Relaxed structures from a DFT study of Ti(OMe)4 adsorbed on α-quartz SiO2(0001) with 9.7 geminal silanols per nm²

They can include metastable forms and reference structures, such as a clean host or a free molecule. Learned potentials proposed many of the starting structures, and made any amorphous part.

A slab (C4H40O88Si35Ti), relaxed in r2SCAN+rVV10 with the first 56 atoms held:
168
Lattice="12.8783 0 0 -6.4392 11.153 0 0 0 33" pbc="T T F"
O 4.898 0.035 5
H 0.004 0.703 5.009
O 0.299 1.628 5
H 8.283 2.296 5.009
O 8.578 3.221 5
H 3.683 3.89 5.009
O 3.978 4.815 5
H -0.916 5.483 5.009
O -0.621 6.408 5
H 7.363 7.076 5.009
O 7.658 8.001 5
H 2.764 8.669 5.009
O 3.058 9.595 5
H -1.836 10.263 5.009
H 6.634 0.006 5.192
H 2.035 1.599 5.192
H 10.314 3.192 5.192
H 5.714 4.786 5.192
H 1.115 6.379 5.192
H -3.485 7.972 5.192
H 4.794 9.565 5.192
O 7.541 0.274 5.441
O 2.942 1.867 5.441
O -1.658 3.46 5.441
O 6.621 5.053 5.441
O 2.022 6.647 5.441
O -2.578 8.24 5.441
O 5.701 9.833 5.441
Si 4.106 0.968 6.098
Si -0.493 2.562 6.098
Si 7.786 4.155 6.098
Si 3.187 5.748 6.098
Si -1.413 7.341 6.098
Si 6.866 8.935 6.098
Si 2.267 10.528 6.098
O 9.677 0.513 6.697
O 5.077 2.107 6.697
O 0.478 3.7 6.697
O 8.757 5.293 6.697
O 4.157 6.887 6.697
O -0.442 8.48 6.697
O -5.042 10.073 6.697
O -0.869 1.538 7.291
O 7.41 3.131 7.291
O 2.81 4.724 7.291
O -1.789 6.317 7.291
O 6.49 7.911 7.291
O 1.891 9.504 7.291
O -2.709 11.097 7.291
Si 10.744 0.739 7.89
Si 6.144 2.333 7.89
Si 1.545 3.926 7.89
Si -3.054 5.519 7.89
Si 5.224 7.113 7.89
Si 0.625 8.706 7.89
Si -3.974 10.299 7.89
O 6.619 0.912 8.476
O 2.024 2.511 8.492
O 10.324 4.1 8.464
O 5.677 5.687 8.488
O 1.094 7.293 8.507
O -3.51 8.873 8.477
O 4.78 10.475 8.489
O 10.06 1.574 9.089
O 5.462 3.16 9.098
O 0.858 4.762 9.091
O 9.149 6.348 9.098
O 4.546 7.947 9.095
O -0.062 9.548 9.09
O -4.634 11.139 9.104
Si 1.762 1.48 9.709
Si 10.03 3.074 9.676
Si 5.403 4.654 9.701
Si 0.819 6.249 9.712
Si -3.775 7.846 9.695
Si 4.506 9.44 9.699
Si -0.092 11.043 9.696
O 8.567 3.318 10.308
O 4.911 0.125 10.395
O 0.302 1.681 10.374
O 3.948 4.839 10.378
O -0.635 6.455 10.389
O 7.647 8.041 10.366
O 3.053 9.645 10.371
O 7.498 0.128 10.805
O 2.897 1.728 10.838
O -1.722 3.295 10.813
O 6.541 4.9 10.822
O 1.953 6.463 10.845
O -2.629 8.1 10.806
O 5.647 9.668 10.822
Si 7.868 4.233 11.44
Si 4.202 1.059 11.513
Si -0.423 2.615 11.478
Si 3.24 5.754 11.51
Si -1.342 7.411 11.487
Si 6.939 8.97 11.483
Si 2.349 10.595 11.474
O 8.914 5.354 11.941
O 9.86 0.533 11.975
O 0.636 3.71 11.994
O 4.316 6.84 12.021
O -0.263 8.495 11.995
O -4.86 10.054 11.99
O 5.255 2.15 12.059
O 7.487 3.363 12.74
O 3.727 0.202 12.799
O -0.869 1.784 12.79
O 2.78 4.91 12.811
O -1.826 6.608 12.804
O 6.48 8.13 12.784
O 1.897 9.773 12.789
Si 10.761 0.881 13.276
Si 6.254 2.481 13.304
Si 1.454 4.147 13.325
Si -3.086 5.699 13.258
Si 5.233 7.232 13.297
Si 0.65 8.87 13.282
Si -3.969 10.464 13.28
O 6.999 1.183 13.934
O -2.35 4.44 13.963
O 1.386 7.643 14.03
O 5.061 10.781 13.986
H 6.569 0.321 14.109
H 1.689 1.941 14.105
H 10.127 3.567 14.144
H -0.46 4.956 14.142
O 5.971 6.012 14.054
O -3.256 9.237 14.058
H 0.564 0.015 14.231
O 1.512 0.245 14.226
H 5.606 5.119 14.25
O 0.491 5.165 14.166
H 0.963 6.764 14.172
H -3.66 8.358 14.202
H 4.658 9.903 14.155
H 8.881 1.566 14.265
O 9.835 1.771 14.29
O 1.896 2.893 14.259
H 7.91 6.379 14.274
O 8.864 6.585 14.268
H 3.358 7.975 14.275
O 4.313 8.173 14.273
H -1.235 9.603 14.267
O -0.278 9.782 14.278
O 5.496 3.385 14.41
H 4.852 2.894 15.004
H -0.553 2.603 15.299
O 3.905 1.962 15.892
O 2.78 4.784 15.942
H 5.608 0.866 16.259
C -0.455 2.277 16.34
H 4.077 6.349 16.253
H 12.077 1.241 16.412
H -2.359 11.122 16.408
Ti 2.517 3.072 16.509
H 2.354 6.726 16.46
C 4.569 0.931 16.596
C 3.123 5.966 16.627
O 0.871 2.371 16.77
H -1.108 2.906 16.954
H 4.566 1.127 17.673
H 3.218 5.783 17.702
O 2.997 3.209 18.239
H 1.421 2.505 19.362
C 2.413 2.952 19.488
H 3.044 2.266 20.061
H 2.315 3.883 20.054

A slab (C4H40O88Si35Ti), relaxed in r2SCAN+rVV10 with the first 56 atoms held:
168
Lattice="12.8783 0 0 -6.4392 11.153 0 0 0 33" pbc="T T F"
O 4.898 0.035 5
H 0.004 0.703 5.009
O 0.299 1.628 5
H 8.283 2.296 5.009
O 8.578 3.221 5
H 3.683 3.89 5.009
O 3.978 4.815 5
H -0.916 5.483 5.009
O -0.621 6.408 5
H 7.363 7.076 5.009
O 7.658 8.001 5
H 2.764 8.669 5.009
O 3.058 9.595 5
H -1.836 10.263 5.009
H 6.634 0.006 5.192
H 2.035 1.599 5.192
H 10.314 3.192 5.192
H 5.714 4.786 5.192
H 1.115 6.379 5.192
H -3.485 7.972 5.192
H 4.794 9.565 5.192
O 7.541 0.274 5.441
O 2.942 1.867 5.441
O -1.658 3.46 5.441
O 6.621 5.053 5.441
O 2.022 6.647 5.441
O -2.578 8.24 5.441
O 5.701 9.833 5.441
Si 4.106 0.968 6.098
Si -0.493 2.562 6.098
Si 7.786 4.155 6.098
Si 3.187 5.748 6.098
Si -1.413 7.341 6.098
Si 6.866 8.935 6.098
Si 2.267 10.528 6.098
O 9.677 0.513 6.697
O 5.077 2.107 6.697
O 0.478 3.7 6.697
O 8.757 5.293 6.697
O 4.157 6.887 6.697
O -0.442 8.48 6.697
O -5.042 10.073 6.697
O -0.869 1.538 7.291
O 7.41 3.131 7.291
O 2.81 4.724 7.291
O -1.789 6.317 7.291
O 6.49 7.911 7.291
O 1.891 9.504 7.291
O -2.709 11.097 7.291
Si 10.744 0.739 7.89
Si 6.144 2.333 7.89
Si 1.545 3.926 7.89
Si -3.054 5.519 7.89
Si 5.224 7.113 7.89
Si 0.625 8.706 7.89
Si -3.974 10.299 7.89
O 6.606 0.911 8.489
O 2.02 2.506 8.483
O 10.291 4.099 8.492
O 5.703 5.694 8.481
O 1.098 7.284 8.478
O -3.498 8.881 8.486
O 4.779 10.471 8.482
O 10.068 1.573 9.097
O 5.466 3.167 9.094
O 0.866 4.761 9.095
O 9.146 6.354 9.094
O 4.547 7.948 9.097
O -0.05 9.54 9.099
O -4.654 11.135 9.094
Si 1.75 1.477 9.699
Si 10.026 3.066 9.706
Si 5.426 4.662 9.693
Si 0.826 6.256 9.695
Si -3.768 7.848 9.698
Si 4.51 9.443 9.698
Si -0.096 11.034 9.706
O 4.897 0.076 10.398
O 0.301 1.695 10.375
O 8.572 3.264 10.384
O 3.97 4.873 10.355
O -0.624 6.468 10.37
O 7.656 8.054 10.37
O 3.061 9.656 10.379
O 7.495 0.127 10.815
O 2.895 1.71 10.815
O -1.71 3.304 10.825
O 6.565 4.893 10.818
O 1.97 6.501 10.811
O -2.628 8.081 10.82
O 5.656 9.683 10.815
Si 4.175 1.018 11.5
Si -0.402 2.635 11.49
Si 7.856 4.205 11.488
Si 3.268 5.812 11.468
Si -1.331 7.399 11.488
Si 6.953 8.998 11.478
Si 2.353 10.602 11.483
O 9.862 0.542 11.993
O 5.242 2.114 12.008
O 0.656 3.741 11.992
O 8.928 5.298 11.993
O 4.343 6.903 11.972
O -0.26 8.489 12.002
O -4.851 10.089 11.985
O 3.709 0.2 12.813
O -0.846 1.793 12.796
O 7.397 3.388 12.806
O 2.825 4.979 12.777
O -1.777 6.545 12.786
O 6.5 8.162 12.788
O 1.899 9.776 12.796
Si 10.79 0.884 13.28
Si 6.151 2.479 13.299
Si 1.554 4.118 13.294
Si -3.022 5.637 13.275
Si 5.245 7.261 13.27
Si 0.653 8.869 13.287
Si -3.902 10.348 13.28
O -3.077 9.075 13.842
O 6.902 1.238 14.016
O -2.269 4.39 13.978
O 5.979 6.017 14.001
O 1.402 7.633 14.013
O 5.095 10.773 13.967
O 2.223 2.889 14.087
H -3.505 8.245 14.132
H 6.494 0.366 14.196
H 10.21 3.52 14.179
H -0.343 4.869 14.211
O 0.611 5.065 14.249
H 5.565 5.149 14.184
H 0.994 6.755 14.175
H 3.355 7.974 14.249
H 4.676 9.911 14.163
H -5.865 10.983 14.202
H 8.913 1.578 14.29
O 9.869 1.764 14.311
H 4.269 3.179 14.311
O 5.224 3.376 14.308
H 7.985 6.352 14.282
O 8.944 6.517 14.313
O 4.312 8.161 14.271
H -1.229 9.578 14.276
O -0.272 9.77 14.292
O -4.913 10.948 14.422
H 1.698 2.44 14.82
H 7.095 8.61 15.313
O 0.913 1.802 16.04
O 3.584 0.201 16.066
H 5.287 1.336 16.296
C 7.057 8.625 16.409
H 0.343 3.731 16.477
Ti 1.847 0.274 16.635
H -0.937 2.506 16.628
H 6.05 8.327 16.716
H -0.983 10.765 16.687
C 4.788 0.476 16.752
C 0.127 2.707 16.793
H 7.776 7.891 16.788
O -5.531 9.903 16.895
H 4.597 0.702 17.806
H 0.345 2.618 17.861
O 2.065 0.732 18.362
H -5.294 10.442 19.506
C 1.722 0.214 19.619
H 2.628 0.002 20.195
H 1.125 0.943 20.174

A slab (C4H40O88Si35Ti), relaxed in r2SCAN+rVV10 with the first 56 atoms held:
168
Lattice="12.8783 0 0 -6.4392 11.153 0 0 0 33" pbc="T T F"
O 4.898 0.035 5
H 0.004 0.703 5.009
O 0.299 1.628 5
H 8.283 2.296 5.009
O 8.578 3.221 5
H 3.683 3.89 5.009
O 3.978 4.815 5
H -0.916 5.483 5.009
O -0.621 6.408 5
H 7.363 7.076 5.009
O 7.658 8.001 5
H 2.764 8.669 5.009
O 3.058 9.595 5
H -1.836 10.263 5.009
H 6.634 0.006 5.192
H 2.035 1.599 5.192
H 10.314 3.192 5.192
H 5.714 4.786 5.192
H 1.115 6.379 5.192
H -3.485 7.972 5.192
H 4.794 9.565 5.192
O 7.541 0.274 5.441
O 2.942 1.867 5.441
O -1.658 3.46 5.441
O 6.621 5.053 5.441
O 2.022 6.647 5.441
O -2.578 8.24 5.441
O 5.701 9.833 5.441
Si 4.106 0.968 6.098
Si -0.493 2.562 6.098
Si 7.786 4.155 6.098
Si 3.187 5.748 6.098
Si -1.413 7.341 6.098
Si 6.866 8.935 6.098
Si 2.267 10.528 6.098
O 9.677 0.513 6.697
O 5.077 2.107 6.697
O 0.478 3.7 6.697
O 8.757 5.293 6.697
O 4.157 6.887 6.697
O -0.442 8.48 6.697
O -5.042 10.073 6.697
O -0.869 1.538 7.291
O 7.41 3.131 7.291
O 2.81 4.724 7.291
O -1.789 6.317 7.291
O 6.49 7.911 7.291
O 1.891 9.504 7.291
O -2.709 11.097 7.291
Si 10.744 0.739 7.89
Si 6.144 2.333 7.89
Si 1.545 3.926 7.89
Si -3.054 5.519 7.89
Si 5.224 7.113 7.89
Si 0.625 8.706 7.89
Si -3.974 10.299 7.89
O 6.619 0.912 8.475
O 2.025 2.511 8.493
O 10.326 4.1 8.465
O 5.677 5.688 8.49
O 1.095 7.294 8.509
O -3.513 8.872 8.477
O 4.781 10.475 8.488
O 10.06 1.574 9.09
O 5.462 3.16 9.098
O 0.858 4.762 9.09
O 9.147 6.347 9.098
O 4.545 7.947 9.094
O -0.062 9.549 9.09
O -4.633 11.139 9.104
Si 1.763 1.481 9.71
Si 10.031 3.074 9.676
Si 5.403 4.654 9.702
Si 0.819 6.249 9.712
Si -3.779 7.845 9.694
Si 4.506 9.44 9.698
Si -0.091 11.043 9.696
O 8.567 3.319 10.306
O 4.912 0.126 10.396
O 0.304 1.682 10.377
O 3.949 4.838 10.381
O -0.636 6.455 10.388
O 7.644 8.039 10.365
O 3.052 9.647 10.368
O 7.499 0.131 10.804
O 2.899 1.728 10.839
O -1.723 3.293 10.815
O 6.541 4.899 10.824
O 1.952 6.46 10.847
O -2.632 8.099 10.806
O 5.644 9.667 10.823
Si 7.87 4.232 11.44
Si 4.204 1.058 11.514
Si -0.422 2.615 11.481
Si 3.239 5.751 11.514
Si -1.344 7.412 11.484
Si 6.936 8.968 11.484
Si 2.35 10.597 11.473
O 8.917 5.353 11.941
O 9.862 0.534 11.976
O 0.633 3.712 11.999
O 4.313 6.838 12.026
O -0.266 8.5 11.987
O -4.864 10.053 11.989
O 5.256 2.148 12.064
O 7.492 3.36 12.738
O 3.727 0.198 12.798
O -0.867 1.782 12.792
O 2.779 4.906 12.814
O -1.825 6.609 12.803
O 6.477 8.128 12.785
O 1.897 9.773 12.786
Si 10.763 0.879 13.278
Si 6.261 2.476 13.305
Si 1.451 4.147 13.331
Si -3.082 5.698 13.257
Si 5.232 7.23 13.3
Si 0.649 8.87 13.274
Si -3.97 10.459 13.277
O 7.006 1.178 13.932
O -2.345 4.44 13.962
O 1.383 7.638 14.012
O 5.063 10.778 13.986
H 6.575 0.316 14.108
H 1.692 1.94 14.105
H 10.132 3.567 14.146
O 5.973 6.009 14.055
O -3.257 9.23 14.051
H 0.568 0.012 14.236
O 1.516 0.24 14.228
H -0.459 4.957 14.155
O 0.492 5.17 14.171
H 0.956 6.761 14.155
H -3.661 8.351 14.197
H 4.658 9.903 14.16
H 8.884 1.563 14.269
O 9.839 1.77 14.293
O 1.882 2.893 14.27
H 5.605 5.119 14.256
H 7.912 6.376 14.271
O 8.865 6.582 14.268
H 3.357 7.972 14.275
O 4.312 8.167 14.28
H -1.233 9.599 14.264
O -0.277 9.779 14.275
O 5.509 3.376 14.418
H 4.86 2.875 14.998
H -0.546 2.624 15.352
O 3.89 1.94 15.855
O 2.798 4.779 15.935
H -2.477 11.046 16.122
H 5.519 0.745 16.255
H 2.301 6.744 16.271
H 12.126 1.235 16.441
C -0.437 2.282 16.388
H 4.029 6.359 16.405
C 4.45 0.804 16.483
Ti 2.53 3.066 16.51
C 3.019 5.993 16.613
O 0.883 2.409 16.823
H -1.107 2.879 17.015
H 4.328 0.854 17.57
H 2.905 5.873 17.695
H 5.232 3.429 17.911
O 3.187 3.199 18.189
C 4.464 3.496 18.691
H 4.481 4.508 19.106
H 4.718 2.796 19.492

A slab (C4H40O88Si35Ti), relaxed in r2SCAN+rVV10 with the first 56 atoms held:
168
Lattice="12.8783 0 0 -6.4392 11.153 0 0 0 33" pbc="T T F"
O 4.898 0.035 5
H 0.004 0.703 5.009
O 0.299 1.628 5
H 8.283 2.296 5.009
O 8.578 3.221 5
H 3.683 3.89 5.009
O 3.978 4.815 5
H -0.916 5.483 5.009
O -0.621 6.408 5
H 7.363 7.076 5.009
O 7.658 8.001 5
H 2.764 8.669 5.009
O 3.058 9.595 5
H -1.836 10.263 5.009
H 6.634 0.006 5.192
H 2.035 1.599 5.192
H 10.314 3.192 5.192
H 5.714 4.786 5.192
H 1.115 6.379 5.192
H -3.485 7.972 5.192
H 4.794 9.565 5.192
O 7.541 0.274 5.441
O 2.942 1.867 5.441
O -1.658 3.46 5.441
O 6.621 5.053 5.441
O 2.022 6.647 5.441
O -2.578 8.24 5.441
O 5.701 9.833 5.441
Si 4.106 0.968 6.098
Si -0.493 2.562 6.098
Si 7.786 4.155 6.098
Si 3.187 5.748 6.098
Si -1.413 7.341 6.098
Si 6.866 8.935 6.098
Si 2.267 10.528 6.098
O 9.677 0.513 6.697
O 5.077 2.107 6.697
O 0.478 3.7 6.697
O 8.757 5.293 6.697
O 4.157 6.887 6.697
O -0.442 8.48 6.697
O -5.042 10.073 6.697
O -0.869 1.538 7.291
O 7.41 3.131 7.291
O 2.81 4.724 7.291
O -1.789 6.317 7.291
O 6.49 7.911 7.291
O 1.891 9.504 7.291
O -2.709 11.097 7.291
Si 10.744 0.739 7.89
Si 6.144 2.333 7.89
Si 1.545 3.926 7.89
Si -3.054 5.519 7.89
Si 5.224 7.113 7.89
Si 0.625 8.706 7.89
Si -3.974 10.299 7.89
O 6.606 0.911 8.489
O 2.02 2.506 8.482
O 10.289 4.099 8.492
O 5.703 5.694 8.481
O 1.098 7.284 8.477
O -3.498 8.881 8.486
O 4.781 10.472 8.483
O 10.066 1.572 9.097
O 5.465 3.168 9.094
O 0.868 4.76 9.096
O 9.146 6.355 9.094
O 4.549 7.948 9.097
O -0.05 9.54 9.099
O -4.655 11.135 9.094
Si 1.75 1.477 9.699
Si 10.024 3.065 9.706
Si 5.426 4.663 9.693
Si 0.827 6.256 9.694
Si -3.767 7.848 9.699
Si 4.513 9.443 9.699
Si -0.095 11.034 9.706
O 4.897 0.077 10.398
O 0.301 1.698 10.377
O 8.57 3.262 10.386
O 3.971 4.877 10.357
O -0.625 6.464 10.366
O 7.658 8.055 10.374
O 3.062 9.654 10.376
O 7.496 0.125 10.814
O 2.895 1.711 10.814
O -1.712 3.304 10.825
O 6.564 4.893 10.819
O 1.97 6.504 10.81
O -2.625 8.081 10.819
O 5.658 9.682 10.817
Si 4.175 1.019 11.5
Si -0.403 2.638 11.489
Si 7.855 4.204 11.49
Si 3.269 5.817 11.468
Si -1.329 7.396 11.486
Si 6.955 8.998 11.482
Si 2.355 10.6 11.481
O 9.865 0.54 11.988
O 5.242 2.115 12.008
O 0.65 3.75 11.989
O 8.927 5.297 11.994
O 4.342 6.908 11.976
O -0.253 8.482 11.997
O -4.85 10.089 11.99
O 3.711 0.199 12.812
O -0.847 1.797 12.797
O 7.395 3.388 12.809
O 2.824 4.983 12.777
O -1.775 6.542 12.784
O 6.502 8.163 12.792
O 1.903 9.774 12.794
Si 10.79 0.884 13.277
Si 6.148 2.479 13.301
Si 1.552 4.122 13.29
Si -3.022 5.638 13.275
Si 5.246 7.263 13.274
Si 0.658 8.864 13.282
Si -3.894 10.343 13.282
O -3.064 9.072 13.839
O 6.898 1.237 14.018
O -2.272 4.389 13.979
O 5.978 6.014 13.999
O 1.409 7.63 14.01
O 5.096 10.777 13.969
O 2.218 2.887 14.077
H -3.494 8.244 14.134
H 6.489 0.365 14.194
H 10.204 3.519 14.174
H -0.341 4.868 14.218
H 5.562 5.149 14.183
H 0.998 6.755 14.178
H 4.679 9.914 14.168
H -5.853 10.99 14.208
H 8.907 1.574 14.283
O 9.863 1.763 14.304
H 4.264 3.174 14.308
O 5.219 3.374 14.31
O 0.613 5.062 14.255
H 7.988 6.358 14.284
O 8.947 6.521 14.311
H 3.362 7.976 14.26
O 4.319 8.163 14.278
H -1.229 9.566 14.261
O -0.273 9.761 14.283
O -4.904 10.93 14.434
H 1.67 2.439 14.794
H 7.091 8.632 15.394
O 3.588 0.24 16.039
O 0.858 1.785 15.975
H -1.097 2.404 16.205
H 5.21 1.437 16.479
H 0.142 3.638 16.528
C 7.142 8.64 16.49
H -0.916 10.842 16.463
Ti 1.851 0.311 16.623
C -0.107 2.579 16.638
C 4.795 0.457 16.739
H 7.92 7.937 16.804
H 6.177 8.298 16.876
O -5.465 9.926 16.965
H -0.149 2.338 17.704
H 4.64 0.414 17.821
H 2.521 2.998 18.024
O 2.108 0.982 18.279
C 2.529 2.217 18.794
H 3.546 2.136 19.191
H 1.868 2.524 19.61

A slab (C4H40O88Si35Ti), relaxed in r2SCAN+rVV10 with the first 56 atoms held:
168
Lattice="12.8783 0 0 -6.4392 11.153 0 0 0 33" pbc="T T F"
O 4.898 0.035 5
H 0.004 0.703 5.009
O 0.299 1.628 5
H 8.283 2.296 5.009
O 8.578 3.221 5
H 3.683 3.89 5.009
O 3.978 4.815 5
H -0.916 5.483 5.009
O -0.621 6.408 5
H 7.363 7.076 5.009
O 7.658 8.001 5
H 2.764 8.669 5.009
O 3.058 9.595 5
H -1.836 10.263 5.009
H 6.634 0.006 5.192
H 2.035 1.599 5.192
H 10.314 3.192 5.192
H 5.714 4.786 5.192
H 1.115 6.379 5.192
H -3.485 7.972 5.192
H 4.794 9.565 5.192
O 7.541 0.274 5.441
O 2.942 1.867 5.441
O -1.658 3.46 5.441
O 6.621 5.053 5.441
O 2.022 6.647 5.441
O -2.578 8.24 5.441
O 5.701 9.833 5.441
Si 4.106 0.968 6.098
Si -0.493 2.562 6.098
Si 7.786 4.155 6.098
Si 3.187 5.748 6.098
Si -1.413 7.341 6.098
Si 6.866 8.935 6.098
Si 2.267 10.528 6.098
O 9.677 0.513 6.697
O 5.077 2.107 6.697
O 0.478 3.7 6.697
O 8.757 5.293 6.697
O 4.157 6.887 6.697
O -0.442 8.48 6.697
O -5.042 10.073 6.697
O -0.869 1.538 7.291
O 7.41 3.131 7.291
O 2.81 4.724 7.291
O -1.789 6.317 7.291
O 6.49 7.911 7.291
O 1.891 9.504 7.291
O -2.709 11.097 7.291
Si 10.744 0.739 7.89
Si 6.144 2.333 7.89
Si 1.545 3.926 7.89
Si -3.054 5.519 7.89
Si 5.224 7.113 7.89
Si 0.625 8.706 7.89
Si -3.974 10.299 7.89
O 6.614 0.915 8.491
O 2.026 2.511 8.491
O 10.322 4.098 8.465
O 5.692 5.691 8.485
O 1.099 7.294 8.502
O -3.506 8.877 8.485
O 4.778 10.472 8.486
O 10.051 1.568 9.086
O 5.465 3.166 9.097
O 0.862 4.764 9.09
O 9.144 6.348 9.096
O 4.543 7.943 9.095
O -0.063 9.552 9.091
O -4.642 11.14 9.099
Si 1.757 1.481 9.708
Si 10.012 3.068 9.668
Si 5.411 4.661 9.697
Si 0.822 6.252 9.707
Si -3.778 7.844 9.697
Si 4.5 9.438 9.694
Si -0.097 11.043 9.71
O 8.543 3.31 10.285
O 4.914 0.132 10.423
O 0.295 1.695 10.366
O 3.954 4.86 10.361
O -0.637 6.457 10.371
O 7.644 8.049 10.366
O 3.045 9.638 10.364
O 7.496 0.118 10.821
O 2.89 1.724 10.837
O -1.757 3.278 10.822
O 6.542 4.904 10.829
O 1.957 6.475 10.84
O -2.638 8.081 10.819
O 5.634 9.671 10.821
Si 7.865 4.216 11.437
Si 4.183 1.06 11.537
Si -0.435 2.626 11.469
Si 3.248 5.768 11.499
Si -1.344 7.392 11.485
Si 6.936 8.987 11.477
Si 2.348 10.576 11.481
O 8.935 5.31 11.949
O 9.866 0.507 11.987
O 0.583 3.77 11.958
O 4.323 6.852 12.02
O -0.267 8.478 11.993
O -4.881 10.091 11.976
O 5.221 2.164 12.091
O 7.48 3.331 12.724
O 3.711 0.194 12.819
O -0.852 1.777 12.785
O 2.795 4.913 12.791
O -1.795 6.559 12.795
O 6.487 8.15 12.787
O 1.903 9.736 12.79
Si 10.78 0.871 13.274
Si 6.243 2.473 13.317
Si 1.511 4.048 13.263
Si -3.047 5.644 13.258
Si 5.254 7.229 13.291
Si 0.65 8.835 13.277
Si -3.958 10.405 13.275
O -3.204 9.123 13.909
O 6.975 1.172 13.95
O 2.114 2.741 13.963
O -2.308 4.393 13.97
O 6.02 6.005 14.017
O 1.377 7.593 14.017
O 5.072 10.771 13.998
H 6.558 0.299 14.105
H 1.69 1.879 14.111
H -3.632 8.266 14.107
H 8.894 1.576 14.245
H 10.165 3.522 14.153
H 5.663 5.117 14.241
H 0.984 6.703 14.154
H 4.665 9.896 14.157
O 1.53 0.061 14.337
O 9.851 1.758 14.29
H -0.326 4.812 14.274
O 0.629 5.001 14.271
H 7.94 6.332 14.252
O 8.898 6.522 14.278
H 3.374 7.944 14.269
O 4.329 8.133 14.301
O -0.251 9.758 14.286
H -5.863 11.019 14.275
O 5.527 3.391 14.446
H -1.204 9.568 14.351
H 5.222 2.912 15.266
H 2.085 10.812 15.63
H 3.221 3.446 16.351
O 4.726 2.052 16.545
H 2.658 1.792 16.599
H 1.417 9.484 16.6
H -4.094 9.619 16.581
O -2.15 10.269 16.643
C 1.712 10.536 16.62
H -2.865 8.345 16.71
C 3.422 2.519 16.89
O 7.067 0.205 16.965
C -3.139 9.351 17.04
Ti 5.325 0.44 17.27
H 2.519 10.675 17.345
H 3.361 2.704 17.967
H -3.25 9.353 18.129
O 5.029 0.533 19.035
H 6.738 0.398 20.187
C 5.655 0.515 20.29
H 5.452 1.451 20.818
H -1.174 10.84 20.888

The free adsorbate (C4H12O4Ti), relaxed in r2SCAN+rVV10:
21
C4H12O4Ti
Ti 0.287 0.051 -0.234
C 0.454 3.03 -0.827
O 0.349 1.653 -1.055
H 1.298 3.437 -1.394
H -0.458 3.537 -1.155
H 0.611 3.247 0.235
C -0.003 -0.046 2.786
O 0.568 0.226 1.536
H 0.651 -0.709 3.36
H -0.981 -0.526 2.676
H -0.131 0.883 3.348
C -2.564 -0.66 -1.095
O -1.335 -0.704 -0.428
H -2.691 0.287 -1.629
H -3.381 -0.768 -0.375
H -2.63 -1.48 -1.817
C 2.004 -2.338 -0.776
O 1.548 -1.028 -0.965
H 1.18 -3.058 -0.837
H 2.49 -2.449 0.201
H 2.734 -2.585 -1.552
